Relaxed point defects in NbS3 (P-1)

Each is one defect in a periodic cell, named by the atoms that it adds and removes. Nearby atoms may have rearranged, and its site needn't be the most stable one. Unless it was free, the lattice is the bulk crystal's, which may come from another functional.

Nb in place of one S atom (Nb17S47, charge +8, atomic moments summing to 0.8 μB), loosely relaxed in r2SCAN+rVV10:
64
Lattice="-1.146 6.7322 9.1209 -1.1433 -6.7767 9.1034 9.9893 6.7524 0.0021" pbc="T T T"
S 9.636 5.856 1.526
S 4.564 2.524 1.62
S 6.762 5.882 1.627
Nb 0.635 0.835 3.13
Nb 5.655 4.189 3.163
S 8.156 4.115 3.98
S 8.143 7.587 4.031
S 3.099 0.834 4.072
S 3.157 4.217 4.074
S 0.623 -0.913 4.935
S 0.623 2.581 4.94
S 5.617 2.506 5.062
S 5.67 5.914 5.056
Nb 8.126 5.753 5.786
Nb 8.128 9.419 5.792
Nb 3.07 -0.863 5.929
Nb 3.069 2.528 5.933
Nb 8.115 2.465 5.951
Nb 3.164 5.895 5.96
S 8.506 7.582 7.386
S -0.835 -2.543 7.479
S 1.888 0.829 7.464
S -0.836 4.202 7.492
S 4.147 4.176 7.532
S 7.14 4.271 7.53
S 4.243 7.581 7.529
S 7.139 10.893 7.538
S 2.134 -2.562 7.568
S 3.92 0.829 7.629
S 7.106 0.825 7.587
S 2.134 4.219 7.58
S 2.224 7.583 7.602
Nb -0.228 0.826 9.49
S 0.526 -4.233 10.634
S 3.56 -0.88 10.632
S 3.567 2.51 10.635
S 8.496 2.546 10.622
S 0.521 5.866 10.646
S 5.455 5.9 10.623
S 5.459 9.237 10.633
S 5.623 2.521 10.739
S 3.415 5.882 10.741
S 8.242 6.023 10.743
S 8.243 9.118 10.751
S 0.952 -0.811 10.853
S 0.956 2.444 10.867
Nb -0.467 -2.427 12.139
Nb 4.536 0.809 12.248
Nb -0.467 4.059 12.155
Nb -0.45 0.811 12.316
Nb 4.513 4.215 12.276
Nb 4.484 7.564 12.287
S 7.011 4.284 13.09
S 2.052 0.811 13.219
S 2.014 4.183 13.189
S 6.981 7.565 13.194
S -0.488 -0.905 14.159
S -0.488 2.522 14.166
S 4.527 2.48 14.162
S 4.472 5.889 14.18
Nb 2.021 2.497 15.069
Nb 6.971 5.923 15.065
S 3.002 4.212 16.644
S -2.009 0.806 16.697

Nb in place of one S atom (Nb17S47, charge -2, atomic moments summing to 0.8 μB), loosely relaxed in r2SCAN+rVV10:
64
Lattice="-1.146 6.7322 9.1209 -1.1433 -6.7767 9.1034 9.9893 6.7524 0.0021" pbc="T T T"
S 9.652 5.824 1.398
S 4.588 2.532 1.76
Nb 0.654 0.638 3.097
Nb 5.68 4.37 3.182
S 8.172 7.498 3.934
S 3.141 0.763 4.072
S 8.171 4.231 4.106
S 3.167 4.219 4.192
S 0.619 2.504 4.878
S 5.664 2.493 4.95
S 0.629 -0.846 5.062
S 5.688 5.971 5.117
Nb 8.165 9.079 5.846
Nb 8.129 2.357 5.905
Nb 8.185 6.075 5.93
Nb 3.069 2.315 6.028
Nb 3.19 6.07 5.976
Nb 3.075 -0.632 6.109
S -0.824 4.089 7.446
S 7.15 4.244 7.432
S 7.16 10.9 7.408
S 2.139 -2.592 7.473
S -0.834 -2.507 7.474
S 4.413 0.876 7.501
S 2.121 4.237 7.461
S 4.128 4.167 7.484
S 1.489 0.85 7.611
S 7.07 0.86 7.65
S 4.272 7.618 7.631
S 2.249 7.621 7.715
S 7.754 7.631 7.826
Nb -0.279 0.868 9.365
S 3.547 -0.917 10.494
S 0.52 5.825 10.498
S 5.474 5.87 10.489
S 5.6 -0.92 10.553
S 3.434 5.856 10.621
S 8.233 5.98 10.648
S 0.534 -4.245 10.731
S 0.919 -0.84 10.707
S 3.542 2.51 10.728
S 8.513 2.526 10.712
S 5.479 9.251 10.725
S 0.916 2.491 10.84
S 5.604 2.517 10.819
S 8.25 9.19 10.776
Nb -0.465 -2.366 12.171
Nb 4.529 0.631 12.2
Nb -0.441 0.753 12.206
Nb -0.467 4.278 12.239
Nb 4.531 4.353 12.286
Nb 4.522 7.39 12.264
S 2.054 0.769 13.115
S 7.006 7.525 13.114
S 7.028 4.26 13.211
S 2.026 4.282 13.31
S 4.55 2.435 14.058
S -0.468 2.46 14.103
S -0.47 -0.835 14.154
S 4.522 5.897 14.231
Nb 2.052 2.347 15.029
Nb 6.993 6.052 15.07
S 3.003 4.192 16.607
S -1.941 0.834 16.725

S in place of one Nb atom (Nb15S49, charge +1), loosely relaxed in r2SCAN+rVV10:
64
Lattice="-1.146 6.7322 9.1209 -1.1433 -6.7767 9.1034 9.9893 6.7524 0.0021" pbc="T T T"
S 4.635 2.518 1.683
S 9.679 5.929 1.742
Nb 5.663 4.352 3.183
S 0.232 0.837 3.335
S 3.227 0.789 3.951
S 8.172 4.195 4.14
S 3.176 4.266 4.13
S 8.046 7.564 4.088
S 0.621 -0.787 4.973
S 0.612 2.468 4.96
S 5.686 2.464 4.964
S 5.691 5.949 5.096
Nb 3.194 2.325 5.849
Nb 3.179 -0.653 5.892
Nb 8.159 2.342 5.932
Nb 8.133 9.163 5.934
Nb 8.156 6.027 5.971
Nb 3.187 6.082 5.96
S 2.136 -2.552 7.353
S 2.135 4.202 7.358
S 4.14 4.166 7.427
S 7.146 4.177 7.427
S -0.834 -2.547 7.475
S -0.728 0.857 7.542
S -0.842 4.198 7.499
S 4.246 0.853 7.568
S 4.287 7.606 7.609
S 2.243 0.861 7.688
S 7.231 0.847 7.753
S 2.286 7.615 7.764
S 7.258 7.604 7.772
S 3.51 -0.956 10.513
S 5.521 -0.914 10.501
S 0.482 5.565 10.532
S 5.477 5.837 10.494
S 0.503 -3.943 10.556
S 0.53 -0.791 10.646
S 3.464 5.846 10.577
S 8.507 5.84 10.587
S 8.511 9.296 10.609
S 0.536 2.418 10.679
S 5.515 2.505 10.736
S 3.51 2.534 10.77
S 5.5 9.269 10.761
S 8.544 2.492 10.859
Nb 4.479 0.631 12.2
Nb -0.533 0.792 12.238
Nb 4.51 7.386 12.249
Nb -0.463 -2.403 12.297
Nb -0.466 4.058 12.301
Nb 4.526 4.356 12.299
S 2.011 0.774 13.079
S 7.017 7.532 13.1
S 2.031 4.197 13.245
S 7.028 4.267 13.25
S 4.542 2.444 14.048
S -0.452 -0.807 14.21
S -0.454 2.441 14.18
S 4.547 5.934 14.237
Nb 2.059 2.325 15.025
Nb 7.039 6.064 15.09
S 2.996 4.194 16.543
S 5.995 4.205 16.538
S -1.898 0.836 16.776

S in place of one Nb atom (Nb15S49, charge +3), loosely relaxed in r2SCAN+rVV10:
64
Lattice="-1.146 6.7322 9.1209 -1.1433 -6.7767 9.1034 9.9893 6.7524 0.0021" pbc="T T T"
S 1.636 2.289 1.454
S 9.647 5.898 1.46
S 4.62 2.538 1.596
Nb 0.697 0.682 3.125
Nb 5.685 4.207 3.191
S 3.244 4.211 3.973
S 8.164 7.544 3.993
S 3.188 0.807 4.097
S 8.166 4.207 4.12
S 0.633 2.495 4.977
S 5.693 2.507 5.048
S 5.694 5.906 5.049
S 0.707 -0.864 5.062
Nb 3.197 -1.02 5.929
Nb 8.195 2.376 5.946
Nb 3.174 2.696 5.876
Nb 3.174 5.721 5.881
Nb 8.195 6.036 5.949
Nb 8.19 9.076 5.966
S -0.765 -2.548 7.433
S 2.144 0.821 7.375
S 4.148 0.849 7.448
S -0.751 4.205 7.372
S 7.22 4.204 7.491
S 4.145 7.56 7.457
S 7.239 10.958 7.505
S 4.235 4.204 7.568
S 2.257 -2.551 7.717
S -0.814 0.815 7.693
S 7.156 0.859 7.662
S 2.225 4.205 7.665
S 7.161 7.546 7.672
S 5.492 -0.87 10.644
S 0.482 -0.636 10.551
S 3.504 2.478 10.644
S 5.522 2.504 10.634
S 0.53 2.609 10.626
S 0.521 5.774 10.618
S 5.515 5.873 10.632
S 8.51 9.259 10.573
S 3.468 -0.891 10.716
S 3.497 5.904 10.659
S 5.497 9.248 10.664
S 8.53 2.548 10.849
S 8.522 5.829 10.861
Nb -0.449 0.963 12.236
Nb 4.499 4.186 12.242
Nb 4.502 0.812 12.274
Nb -0.541 4.19 12.267
Nb 4.501 7.566 12.284
S -1.015 -2.566 12.512
S 2.025 4.19 13.095
S 7.018 7.606 13.106
S 2.042 0.836 13.207
S 6.95 4.189 13.327
S -0.513 -0.858 14.086
S 4.559 2.501 14.132
S 4.558 5.868 14.134
S -0.437 2.506 14.177
Nb 2.052 2.659 15.043
Nb 7.043 6.071 15.075
S 0.998 0.816 16.481
S 3.12 4.18 16.726
S -1.964 0.82 16.815

S in place of one Nb atom (Nb15S49, charge -1), loosely relaxed in r2SCAN+rVV10:
64
Lattice="-1.146 6.7322 9.1209 -1.1433 -6.7767 9.1034 9.9893 6.7524 0.0021" pbc="T T T"
S 1.763 2.062 1.277
S 9.667 5.86 1.428
S 4.661 2.552 1.684
Nb 0.703 0.648 3.091
Nb 5.684 4.364 3.23
S 8.167 7.542 3.948
S 3.169 0.772 3.971
S 3.321 4.251 4.173
S 8.168 4.254 4.159
S 0.67 2.466 4.918
S 5.702 2.459 4.98
S 0.689 -0.775 5.113
S 5.703 5.977 5.134
Nb 3.207 2.385 5.876
Nb 8.163 2.358 5.913
Nb 3.183 6.057 5.924
Nb 8.085 9.13 5.884
Nb 3.153 -0.658 5.995
Nb 8.184 6.09 5.959
S -0.836 4.206 7.341
S 2.172 4.208 7.39
S 7.168 4.21 7.432
S 2.169 -2.554 7.487
S -0.812 -2.542 7.455
S 4.18 4.2 7.45
S 7.15 10.957 7.521
S -0.766 0.917 7.578
S 4.213 0.893 7.642
S 4.204 7.59 7.643
S 2.204 0.918 7.705
S 7.219 0.873 7.73
S 2.196 7.575 7.691
S 7.219 7.601 7.725
S 0.531 -0.449 10.356
S 5.483 -0.916 10.503
S 3.502 5.86 10.54
S 3.464 -0.945 10.589
S 0.538 5.692 10.644
S 5.517 5.829 10.58
S 8.524 9.261 10.632
S -1.245 -4.14 10.819
S -1.327 -1.066 10.802
S 3.512 2.51 10.757
S 5.523 2.512 10.807
S 0.544 2.644 10.78
S 5.532 9.262 10.8
Nb 4.504 0.631 12.231
Nb -0.474 0.851 12.222
S -0.768 -2.659 12.307
Nb 4.507 7.398 12.252
Nb -0.553 4.264 12.36
Nb 4.43 4.345 12.354
S 2.01 0.788 13.075
S 7.015 7.536 13.076
S 1.964 4.234 13.298
S 6.695 4.248 13.362
S -0.484 -0.832 14.094
S 4.452 2.421 14.089
S -0.468 2.434 14.156
S 4.445 5.965 14.262
Nb 2.021 2.323 15.044
Nb 6.962 6.052 15.049
S 3.03 4.17 16.542
S -1.909 0.808 16.698

S in place of one Nb atom (Nb15S49, charge -3), loosely relaxed in r2SCAN+rVV10:
64
Lattice="-1.146 6.7322 9.1209 -1.1433 -6.7767 9.1034 9.9893 6.7524 0.0021" pbc="T T T"
S 9.227 5.591 1.638
S 0.675 0.34 1.701
S 4.626 2.533 1.731
Nb 5.656 4.375 3.232
S 8.087 7.549 3.944
S 3.218 0.781 3.95
S 8.139 4.186 4.191
S 3.156 4.27 4.173
S 0.666 -0.767 4.95
S 0.663 2.454 4.905
S 5.653 2.463 4.998
S 5.637 5.959 5.158
Nb 3.114 -0.678 5.908
Nb 3.131 2.339 5.862
Nb 8.214 6.08 5.892
Nb 8.198 9.098 5.862
Nb 8.104 2.357 5.975
Nb 3.153 6.078 6.013
S -0.835 -2.539 7.428
S 2.146 -2.543 7.44
S 2.127 4.199 7.431
S 4.134 4.16 7.448
S 7.149 4.25 7.444
S 7.165 10.906 7.42
S -0.821 4.218 7.469
S -0.715 0.85 7.557
S 4.19 0.851 7.576
S 2.183 0.858 7.688
S 4.251 7.595 7.687
S 7.267 7.598 7.678
S 7.228 0.822 7.82
S 2.243 7.607 7.825
S 0.526 -3.855 10.518
S 3.426 -0.919 10.621
S 5.499 -0.906 10.559
S 0.513 2.507 10.644
S 8.495 2.898 10.554
S 3.514 5.832 10.59
S 5.578 5.832 10.604
S 0.505 -0.77 10.716
S 0.924 5.545 10.748
S 8.493 9.261 10.669
S 3.504 2.519 10.813
S 5.516 2.502 10.809
S 8.493 5.977 10.769
S 5.491 9.271 10.795
Nb 4.506 0.633 12.279
Nb -0.481 0.908 12.317
Nb -0.485 4.114 12.33
Nb 4.52 4.345 12.346
Nb 4.51 7.385 12.285
Nb -0.472 -2.483 12.354
S 2 0.808 13.157
S 7.018 7.563 13.152
S 2.033 4.164 13.321
S 7.019 4.243 13.273
S 4.513 2.443 14.114
S -0.48 -0.781 14.234
S -0.483 2.477 14.252
S 4.532 5.935 14.269
Nb 2.049 2.337 15.103
Nb 7.011 6.053 15.107
S 3.009 4.208 16.596
S -1.908 0.835 16.747

S in place of one Nb atom (Nb15S49, charge -5), loosely relaxed in r2SCAN+rVV10:
64
Lattice="-1.146 6.7322 9.1209 -1.1433 -6.7767 9.1034 9.9893 6.7524 0.0021" pbc="T T T"
S 1.707 1.994 1.176
S 9.279 5.876 1.592
S 4.653 2.551 1.685
Nb 0.675 0.592 2.947
Nb 5.713 4.375 3.226
S 3.186 0.796 3.981
S 8.15 7.583 4
S 3.35 4.277 4.209
S 8.179 4.258 4.188
S 0.703 2.464 4.829
S 0.693 -0.786 5.02
S 5.711 2.458 4.982
S 5.719 5.942 5.134
Nb 3.207 2.381 5.881
Nb 8.193 2.353 5.926
Nb 3.123 -0.665 5.982
Nb 3.259 6.094 5.995
Nb 8.148 6.137 6.004
Nb 8.04 9.097 5.957
S -0.811 4.199 7.344
S -0.784 -2.515 7.442
S 2.187 4.228 7.394
S 2.184 -2.571 7.537
S -0.619 0.919 7.466
S 4.196 4.171 7.492
S 7.192 4.201 7.46
S 2.116 0.921 7.649
S 4.579 7.585 7.649
S 6.781 7.607 7.636
S 7.179 10.988 7.559
S 4.168 0.869 7.653
S 7.187 0.866 7.669
S 0.539 -0.439 10.349
S 8.506 9.28 10.54
S 3.458 -0.931 10.633
S 5.601 -0.9 10.56
S 0.527 2.65 10.63
S 3.405 5.815 10.604
S 5.525 5.829 10.617
S -1.279 -4.134 10.755
S -1.345 -0.976 10.759
S 3.492 2.49 10.813
S 5.504 2.517 10.802
S 0.889 5.679 10.842
S 5.525 9.253 10.807
Nb -0.474 0.937 12.188
Nb 4.532 0.617 12.254
Nb -0.53 4.215 12.252
Nb 4.483 7.381 12.255
S -0.731 -2.63 12.354
Nb 4.425 4.35 12.376
S 2.014 0.802 13.124
S 7.021 7.556 13.08
S 1.986 4.166 13.363
S 6.706 4.225 13.386
S -0.482 -0.858 14.028
S 4.46 2.432 14.094
S -0.456 2.473 14.141
S 4.454 5.967 14.274
Nb 7.001 6.055 15.044
Nb 2.072 2.271 15.129
S 3.046 4.196 16.55
S 0.834 0.766 16.631
S -1.891 0.801 16.736

S in place of one Nb atom (Nb15S49, charge -7), loosely relaxed in r2SCAN+rVV10:
64
Lattice="-1.146 6.7322 9.1209 -1.1433 -6.7767 9.1034 9.9893 6.7524 0.0021" pbc="T T T"
S 1.843 2.035 1.298
S 9.614 5.801 1.417
S 6.873 5.881 1.58
S 4.648 2.579 1.722
Nb 0.666 0.623 3.07
Nb 5.662 4.425 3.175
S 3.154 0.768 4.012
S 8.192 7.576 3.979
S 3.262 4.234 4.163
S 8.181 4.228 4.205
S 0.643 2.456 4.893
S 5.676 2.518 4.957
S 0.693 -0.843 5.059
S 5.705 6 5.101
Nb 3.207 2.351 5.924
Nb 3.132 6.054 5.907
Nb 8.193 9.119 5.926
Nb 8.111 2.313 5.974
Nb 8.229 6.094 5.959
Nb 3.19 -0.612 6.061
S -0.776 -2.562 7.421
S -0.774 4.229 7.371
S 2.17 4.183 7.426
S 4.181 4.228 7.425
S 2.184 -2.541 7.529
S 1.977 0.91 7.548
S 7.204 4.242 7.476
S 4.524 0.919 7.642
S 6.715 0.905 7.64
S 2.104 7.573 7.64
S 4.157 7.572 7.642
S 7.219 10.936 7.64
S -0.736 0.861 7.686
S 7.193 7.603 7.668
S -1.24 -4.238 10.489
S 3.175 -0.802 10.588
S 1.092 -0.708 10.56
S 0.52 5.693 10.572
S 5.508 5.841 10.592
S 3.462 5.889 10.603
S 8.281 5.845 10.695
S 3.364 2.578 10.838
S 5.555 9.265 10.793
S 0.984 2.606 10.887
S 5.628 2.558 10.936
S 8.278 9.159 10.882
S -1.078 -2.579 11.733
Nb -0.304 0.771 12.033
Nb 4.483 0.652 12.174
Nb -0.501 4.231 12.274
Nb 4.521 7.417 12.288
Nb 4.448 4.355 12.37
S 2.057 0.789 13.11
S 6.968 7.503 13.176
S 1.994 4.28 13.355
S 6.724 4.284 13.493
S -0.457 -0.824 14.013
S -0.443 2.395 14.048
S 4.471 2.42 14.115
S 4.443 5.95 14.281
Nb 1.995 2.324 15.041
Nb 6.915 6.108 15.174
S -1.77 0.837 16.628
S 3.047 4.155 16.557

S in place of one Nb atom (Nb15S49, charge -2, atomic moments summing to 0.8 μB), loosely relaxed in r2SCAN+rVV10:
64
Lattice="-1.146 6.7322 9.1209 -1.1433 -6.7767 9.1034 9.9893 6.7524 0.0021" pbc="T T T"
S 0.721 0.295 1.486
S 4.62 2.524 1.726
S 9.235 5.681 1.797
Nb 5.646 4.367 3.222
S 3.227 0.781 3.952
S 8.07 7.562 3.965
S 3.158 4.249 4.171
S 8.134 4.208 4.183
S 0.664 2.453 4.93
S 0.666 -0.753 4.963
S 5.656 2.463 4.991
S 5.627 5.958 5.147
Nb 3.127 -0.672 5.917
Nb 3.153 2.328 5.872
Nb 8.202 6.082 5.907
Nb 8.174 9.102 5.886
Nb 8.095 2.371 5.953
Nb 3.147 6.073 6.003
S -0.848 -2.538 7.441
S 2.143 -2.538 7.434
S 2.124 4.194 7.421
S 4.131 4.161 7.449
S 7.135 4.248 7.431
S 7.159 10.922 7.434
S -0.824 4.233 7.482
S 4.21 0.847 7.587
S -0.725 0.853 7.575
S 2.202 0.858 7.703
S 4.242 7.587 7.679
S 7.256 7.595 7.695
S 7.26 0.833 7.816
S 2.235 7.6 7.819
S 0.528 -3.845 10.488
S 5.434 -0.896 10.524
S 3.404 -0.921 10.616
S 8.489 2.84 10.568
S 3.58 5.832 10.559
S 5.617 5.832 10.617
S 0.504 2.495 10.659
S 8.48 9.272 10.694
S 0.519 -0.784 10.775
S 3.493 2.526 10.811
S 5.503 2.501 10.798
S 8.503 5.95 10.781
S 5.485 9.278 10.777
S 0.963 5.559 10.852
Nb 4.486 0.645 12.276
Nb -0.493 0.906 12.32
Nb -0.481 4.171 12.337
Nb 4.527 4.338 12.344
Nb 4.521 7.393 12.279
Nb -0.474 -2.578 12.356
S 7.016 7.567 13.14
S 1.994 0.81 13.153
S 2.035 4.172 13.325
S 7.016 4.222 13.274
S 4.503 2.441 14.119
S -0.485 -0.805 14.199
S -0.486 2.492 14.237
S 4.537 5.938 14.262
Nb 2.046 2.335 15.102
Nb 7.008 6.05 15.091
S 3.005 4.202 16.595
S -1.883 0.856 16.671
